Relaxed structures from a DFT study of an interstitial N2 molecule in amorphous In2O3

They can include metastable forms and reference structures, such as a clean host or a free molecule. Learned potentials proposed many of the starting structures, and made any amorphous part.

A periodic cell (72 In, 2 N and 108 O atoms), relaxed in r2SCAN:
182
Lattice="13.4364 0 0 0 13.4364 0 0 0 13.4364" pbc="T T T"
O 12.632 11.995 0.019
O 1.994 3.822 0.212
O 11.122 4.091 0.335
O 12.347 1.659 0.422
O 0.146 9.315 0.379
In 7.313 9.695 0.4
O 8.419 2.149 0.458
O 11.047 7.069 0.598
O 6.374 7.715 0.562
In 6.896 3.6 0.68
In 2.219 9.205 0.743
In 13.332 3.605 0.765
O 1.846 7.105 0.863
O 8.059 5.39 1.113
O 9.376 13.051 1.129
In 13.159 7.251 1.312
O 5.569 10.752 1.291
O 10.735 10.548 1.358
In 3.797 3.897 1.675
O 6.689 0.444 1.774
In 10.368 5.428 1.756
In 10.09 8.623 1.838
In 2.61 12.705 1.813
In 12.84 10.743 1.852
O 4.575 5.805 2.032
O 8.117 10.319 2.232
O 1.063 0.452 2.347
O 3.369 1.911 2.338
In 6.579 6.513 2.329
In 8.686 1.217 2.407
O 5.84 3.252 2.37
O 1.508 10.781 2.365
O 3.287 8.677 2.5
In 12.469 0.926 2.579
O 12.104 8.743 2.632
O 13.328 2.991 2.737
In 6.788 12.018 2.651
O 12.377 5.872 2.8
O 10.617 1.775 2.999
O 2.079 4.612 2.959
In 2.854 6.573 2.989
O 8.726 7.5 2.957
In 4.932 9.697 3.049
In 10.014 11.698 3.025
O 4.307 12.71 3.097
In 5.212 1.383 3.202
O 12.082 12.297 3.193
O 1.02 7.662 3.418
In 1.702 2.116 3.547
O 9.712 4.724 3.48
O 8.502 12.892 3.726
O 5.964 8.053 3.76
In 1.85 9.461 4.026
O 7.994 2.264 4.099
In 0.169 4.672 4.072
In 7.852 9.171 4.143
O 6.919 5.619 4.237
O 9.832 9.912 4.163
O 6.345 10.798 4.279
In 12.508 7.607 4.362
In 10.229 3.099 4.628
O 13.364 1.167 4.731
N 2.038 12.971 4.697
In 8.985 6.215 4.804
O 3.713 10.24 4.781
N 1.607 11.976 4.884
O 6.029 0.286 4.96
O 4.787 2.717 4.98
In 6.793 3.707 5.074
O 3.45 6.231 5.151
In 4.762 12.039 5.183
O 1.631 3.284 5.344
In 8.051 0.586 5.449
O 10.832 6.996 5.467
O 12.882 9.462 5.505
O 12.047 3.87 5.589
O 0.079 6.149 5.6
In 5.681 6.792 5.582
In 12.729 12.867 5.589
O 7.882 7.866 5.82
O 10.843 12.156 5.751
In 10.955 10.063 5.859
O 8.846 4.344 5.951
O 1.967 8.767 6.031
O 9.823 1.597 6.124
In 3.528 4.179 6.073
In 13.373 2.465 6.474
O 5.598 4.869 6.529
O 3.661 13.324 6.49
In 5.147 1.319 6.698
In 1.732 6.74 6.686
In 3.876 9.408 6.82
O 6.987 2.381 6.966
In 11.685 5.713 7.006
O 5.169 11.079 7.105
O 8.281 12.768 7.055
O 0.134 11.847 7.222
O 12.351 0.8 7.334
O 4.96 7.756 7.291
In 0.658 9.85 7.338
In 10.319 13.351 7.424
O 9.835 10.002 7.536
In 9.062 2.992 7.568
O 4.123 2.779 7.805
O 2.586 5.193 7.792
In 8.77 8.262 7.76
In 6.954 11.601 8.1
O 10.451 6.977 8.216
O 2.624 10.489 8.185
O 0.829 2.789 8.332
O 13.286 6.027 8.34
In 5.986 3.935 8.374
O 10.747 4.136 8.366
O 7.71 6.614 8.415
In 3.654 12.324 8.362
O 1.909 7.931 8.537
O 5.553 13.322 8.675
O 12.676 9.327 8.757
O 7.054 9.523 8.792
O 9.786 1.437 8.943
In 13.292 13.106 8.953
O 2.015 0.075 9.086
In 2.688 2.076 9.144
O 8.045 4.019 9.132
In 6.091 7.573 9.184
O 11.053 12.312 9.18
In 9.352 5.7 9.381
In 3.226 6.414 9.433
In 10.912 10.229 9.359
In 0.794 4.518 9.49
O 5.117 5.482 9.54
In 11.447 2.687 9.779
In 0.08 7.643 9.767
O 8.082 11.923 9.836
O 4.277 8.149 10.142
O 9.414 8.945 10.158
In 2.824 9.618 10.175
O 12.668 1.138 10.326
O 5.915 2.777 10.255
In 9.476 13.354 10.355
In 5.748 0.643 10.617
O 2.644 3.641 10.58
O 3.74 11.493 10.566
O 1.507 6.171 10.66
O 12.662 4.062 10.811
In 7.776 10.09 10.77
O 3.708 1.085 10.903
O 0.394 12.136 10.894
In 7.983 3.021 10.963
O 1.066 9.125 11.036
O 6.787 7.335 11.199
O 7.815 0.946 11.324
O 10.023 3.077 11.34
O 12.161 7.276 11.299
In 2.347 12.897 11.337
In 5.021 4.422 11.402
O 9.645 6.095 11.465
O 11.23 10.28 11.612
In 10.453 8.23 11.859
O 6.153 9.851 12.034
In 13.279 10.437 12.02
O 10.599 0.19 12.099
In 11.629 5.366 12.054
In 12.903 0.323 12.245
O 7.049 4.477 12.194
O 3.964 6.05 12.18
In 5.033 7.877 12.266
In 2.854 2.418 12.354
O 5.746 12.981 12.41
O 1.451 0.936 12.528
O 3.557 9.33 12.647
O 8.391 11.324 12.627
In 1.938 5.784 12.687
In 7.908 6.5 12.722
In 4.674 11.211 12.685
In 10.43 11.74 13.125
In 10.4 2.16 13.178
O 4.691 3.229 13.163
In 7.626 13.342 13.228
O 13.344 5.52 13.338
O 8.942 8.443 13.286
O 2.82 11.961 13.345

A periodic cell (72 In, 2 N and 108 O atoms), relaxed in HSE06:
182
Lattice="13.4364 0 0 0 13.4364 0 0 0 13.4364" pbc="T T T"
O 1.959 3.829 0.192
O 11.123 4.098 0.333
O 12.341 1.661 0.427
O 0.16 9.328 0.362
In 7.33 9.675 0.388
O 8.473 2.141 0.505
O 11.052 7.044 0.634
O 6.379 7.723 0.579
In 6.993 3.609 0.717
In 2.216 9.2 0.746
In 13.327 3.602 0.764
O 1.826 7.115 0.867
O 8.059 5.419 1.124
O 9.345 13 1.129
In 13.159 7.252 1.326
O 10.741 10.504 1.323
O 5.603 10.749 1.289
In 3.815 3.898 1.622
O 6.715 0.418 1.776
In 10.424 5.41 1.788
In 10.112 8.596 1.826
In 12.841 10.738 1.824
In 2.608 12.706 1.821
O 4.582 5.792 2.036
O 8.139 10.288 2.214
O 3.386 1.954 2.343
O 5.843 3.227 2.305
In 6.572 6.51 2.335
O 1.083 0.468 2.366
In 8.717 1.188 2.42
O 1.51 10.775 2.356
O 3.318 8.677 2.476
In 12.484 0.916 2.616
O 12.126 8.735 2.642
In 6.846 11.997 2.63
O 13.329 2.998 2.738
O 12.407 5.877 2.818
O 2.076 4.622 2.946
O 10.631 1.755 3.033
In 2.86 6.566 2.961
O 8.768 7.506 2.977
In 4.971 9.684 3.029
In 10.023 11.672 2.979
O 12.057 12.285 3.107
O 4.288 12.75 3.096
In 5.225 1.383 3.17
In 1.715 2.154 3.516
O 9.718 4.699 3.477
O 1.056 7.671 3.459
O 8.536 12.874 3.727
O 5.996 8.052 3.76
In 1.911 9.468 3.994
O 7.99 2.249 4.093
In 0.184 4.68 4.083
In 7.881 9.16 4.14
O 6.93 5.612 4.238
O 9.83 9.948 4.188
O 6.373 10.799 4.246
In 12.531 7.611 4.389
In 10.237 3.089 4.64
O 3.762 10.254 4.741
N 2.033 12.969 4.727
O 13.364 1.146 4.754
In 9.003 6.2 4.795
O 6.038 0.305 4.94
N 1.624 11.969 4.891
O 4.809 2.742 4.963
In 6.815 3.705 5.092
O 3.488 6.247 5.106
In 4.793 12.054 5.15
O 1.644 3.28 5.32
In 8.057 0.571 5.431
O 10.864 6.912 5.445
O 12.055 3.863 5.592
O 0.112 6.148 5.625
In 5.713 6.792 5.589
O 12.848 9.41 5.588
In 12.778 12.896 5.708
O 7.9 7.853 5.814
O 10.907 12.175 5.792
O 8.841 4.327 5.942
In 10.956 10.098 5.869
In 3.543 4.189 6.046
O 2.006 8.839 6.005
O 9.802 1.601 6.138
In 13.383 2.481 6.467
O 5.606 4.875 6.532
O 3.7 13.318 6.487
In 1.826 6.789 6.56
In 5.134 1.347 6.651
In 3.918 9.452 6.793
O 6.961 2.389 6.979
In 11.684 5.704 7.027
O 8.282 12.766 7.038
O 5.2 11.103 7.064
O 4.968 7.785 7.267
O 0.172 11.824 7.284
O 12.364 0.812 7.37
In 0.672 9.81 7.378
In 10.307 13.366 7.435
O 9.827 9.981 7.531
In 9.032 2.991 7.572
O 2.605 5.241 7.695
O 4.108 2.772 7.788
In 8.742 8.266 7.763
In 6.944 11.634 8.107
O 10.39 6.954 8.185
O 2.679 10.469 8.205
O 0.82 2.818 8.308
In 5.94 3.935 8.386
O 10.706 4.119 8.381
In 3.653 12.333 8.357
O 13.177 5.957 8.452
O 7.675 6.659 8.469
O 1.813 7.907 8.453
O 5.542 13.286 8.727
O 12.656 9.329 8.782
O 7.01 9.552 8.826
O 9.762 1.436 8.945
In 13.293 13.109 8.988
O 2.018 0.079 9.072
In 2.659 2.078 9.112
O 8.011 4.027 9.125
In 6.05 7.597 9.215
O 11.038 12.32 9.177
In 10.897 10.245 9.341
In 9.321 5.695 9.371
In 3.167 6.41 9.365
O 5.045 5.463 9.547
In 0.721 4.485 9.556
In 11.404 2.688 9.799
In 0.056 7.628 9.758
O 8.105 11.95 9.816
O 4.214 8.116 10.134
O 9.384 8.989 10.152
In 2.837 9.639 10.201
O 12.625 1.135 10.341
O 5.897 2.798 10.271
In 9.475 13.375 10.367
O 2.512 3.608 10.537
In 5.72 0.662 10.638
O 3.726 11.497 10.6
O 1.509 6.172 10.656
In 7.765 10.154 10.764
O 3.689 1.101 10.89
In 7.957 3.011 10.944
O 12.601 4.038 10.872
O 0.411 12.147 10.906
O 1.064 9.136 10.999
O 6.684 7.208 11.234
O 7.795 0.951 11.339
O 9.978 3.043 11.342
O 12.145 7.297 11.313
In 5.072 4.489 11.441
O 9.634 6.102 11.447
In 2.358 12.911 11.356
O 11.23 10.28 11.593
In 10.428 8.248 11.809
O 6.163 9.824 12.031
In 13.272 10.43 11.992
O 10.579 0.182 12.114
In 11.621 5.402 12.079
O 7.076 4.439 12.231
In 12.904 0.325 12.256
In 2.815 2.451 12.307
O 3.951 6.044 12.256
In 5.007 7.862 12.301
O 5.766 12.959 12.398
O 1.442 0.946 12.515
O 8.394 11.312 12.615
In 1.919 5.792 12.689
In 7.913 6.5 12.728
O 3.563 9.336 12.667
In 4.689 11.206 12.695
O 4.626 3.245 13.11
In 10.43 11.725 13.114
In 10.415 2.169 13.168
In 7.63 13.33 13.225
O 8.95 8.415 13.261
O 13.335 5.529 13.353
O 2.862 11.997 13.36
O 12.621 11.982 13.424

A periodic cell (72 In and 108 O atoms), relaxed in r2SCAN:
180
Lattice="13.4364 0 0 0 13.4364 0 0 0 13.4364" pbc="T T T"
O 1.981 3.8 0.186
O 11.12 4.062 0.309
O 12.343 1.639 0.391
O 8.405 2.128 0.428
O 0.145 9.32 0.36
In 7.308 9.688 0.367
O 6.378 7.701 0.523
In 6.88 3.588 0.646
O 11.04 7.025 0.569
In 2.216 9.229 0.67
In 13.329 3.59 0.768
O 1.842 7.121 0.813
O 8.056 5.374 1.079
O 9.361 13.036 1.091
In 13.162 7.232 1.291
O 10.7 10.508 1.296
O 5.549 10.737 1.268
In 3.781 3.918 1.662
In 10.364 5.391 1.729
O 6.674 0.431 1.754
In 10.075 8.582 1.787
In 12.791 10.726 1.817
In 2.531 12.598 1.841
O 4.569 5.824 2.005
O 8.093 10.326 2.207
O 1.059 0.431 2.321
O 3.361 1.955 2.326
In 6.579 6.511 2.299
In 8.683 1.2 2.384
O 5.841 3.265 2.352
In 12.465 0.892 2.545
O 3.223 8.724 2.457
O 1.393 10.812 2.464
O 12.074 8.712 2.601
In 6.761 12.012 2.643
O 13.339 2.944 2.736
O 12.375 5.836 2.774
O 2.051 4.657 2.897
In 2.842 6.601 2.942
O 8.697 7.502 2.93
O 10.62 1.77 2.967
In 4.88 9.697 3.037
In 9.978 11.678 2.957
O 12.031 12.291 3.105
O 4.243 12.74 3.058
In 5.199 1.392 3.158
O 0.997 7.638 3.39
O 9.708 4.717 3.465
In 1.714 2.05 3.553
O 5.93 8.05 3.731
O 8.49 12.882 3.708
In 0.189 4.649 4.048
In 1.748 9.461 4.039
O 7.986 2.248 4.07
In 7.825 9.177 4.115
O 9.81 9.923 4.144
O 6.914 5.61 4.206
In 12.491 7.564 4.324
O 6.276 10.794 4.252
In 10.231 3.084 4.603
O 0.101 1.081 4.741
O 3.606 10.285 4.741
In 8.974 6.209 4.78
O 5.991 0.268 4.925
O 4.778 2.713 4.949
In 6.789 3.693 5.04
O 3.452 6.215 5.109
In 4.614 12.088 5.101
O 1.637 3.306 5.308
In 8.015 0.581 5.433
O 10.825 6.984 5.448
O 12.954 9.467 5.435
In 5.668 6.774 5.543
O 12.065 3.815 5.566
O 0.062 6.127 5.586
In 12.947 12.78 5.591
O 11.026 12.126 5.739
O 7.87 7.86 5.782
In 11.001 10.044 5.794
O 8.844 4.326 5.926
In 3.532 4.17 6.04
O 2.004 8.726 6.011
O 9.822 1.574 6.084
O 3.522 13.361 6.397
In 13.42 2.434 6.456
O 5.603 4.853 6.5
In 5.097 1.298 6.65
In 1.742 6.709 6.634
In 3.905 9.417 6.766
O 6.977 2.336 6.92
In 11.682 5.68 6.987
O 5.136 11.129 7.015
O 8.325 12.72 6.994
O 4.959 7.75 7.246
O 0.348 11.805 7.208
O 12.424 0.741 7.29
In 10.377 13.332 7.34
In 0.719 9.773 7.364
In 9.054 2.959 7.536
O 9.865 9.969 7.466
In 8.775 8.249 7.717
O 4.117 2.765 7.779
O 2.591 5.177 7.755
In 6.932 11.603 8.019
O 10.446 6.953 8.19
O 2.686 10.427 8.21
O 0.852 2.772 8.323
In 5.976 3.909 8.343
O 10.733 4.109 8.343
O 13.256 5.971 8.346
In 3.594 12.322 8.265
O 7.711 6.601 8.372
O 1.848 7.898 8.488
O 5.497 13.325 8.602
O 12.661 9.295 8.711
O 7.028 9.524 8.728
O 9.813 1.405 8.886
In 13.313 13.084 8.934
O 2.023 0.066 9.088
In 2.705 2.066 9.144
O 8.03 3.988 9.097
In 6.088 7.552 9.138
O 11.065 12.293 9.127
In 9.341 5.67 9.342
In 10.907 10.214 9.303
In 3.211 6.402 9.386
In 0.78 4.486 9.495
O 5.105 5.46 9.508
In 0.063 7.612 9.742
In 11.433 2.668 9.768
O 8.021 11.937 9.786
O 4.273 8.113 10.093
O 9.386 8.954 10.098
O 5.895 2.745 10.221
In 2.858 9.61 10.222
O 12.683 1.129 10.303
In 9.46 13.334 10.291
In 5.732 0.597 10.57
O 2.655 3.618 10.59
O 1.509 6.149 10.636
O 3.755 11.492 10.583
In 7.739 10.093 10.712
O 12.644 4.039 10.812
O 3.705 1.064 10.902
In 7.955 2.998 10.936
O 0.392 12.114 10.862
O 1.054 9.115 10.993
O 6.8 7.333 11.152
O 7.795 0.919 11.279
O 9.995 3.049 11.308
O 12.153 7.276 11.287
In 2.346 12.861 11.318
In 4.984 4.385 11.365
O 9.639 6.081 11.425
O 11.216 10.263 11.557
In 10.422 8.222 11.792
O 10.582 0.173 12.044
In 11.625 5.367 12.049
O 6.144 9.838 12.006
In 13.261 10.415 11.983
In 12.902 0.306 12.219
O 7.026 4.463 12.157
O 3.966 6.024 12.166
In 5.044 7.841 12.225
In 2.854 2.376 12.369
O 5.721 12.969 12.392
O 1.472 0.865 12.548
O 3.555 9.283 12.561
O 8.374 11.315 12.579
In 1.938 5.765 12.666
In 7.903 6.477 12.684
In 4.661 11.19 12.682
In 10.391 2.135 13.144
In 10.412 11.724 13.072
O 4.685 3.215 13.154
O 8.938 8.425 13.247
In 7.609 13.332 13.196
O 13.344 5.503 13.326
O 2.744 11.779 13.39
O 12.604 11.975 13.408
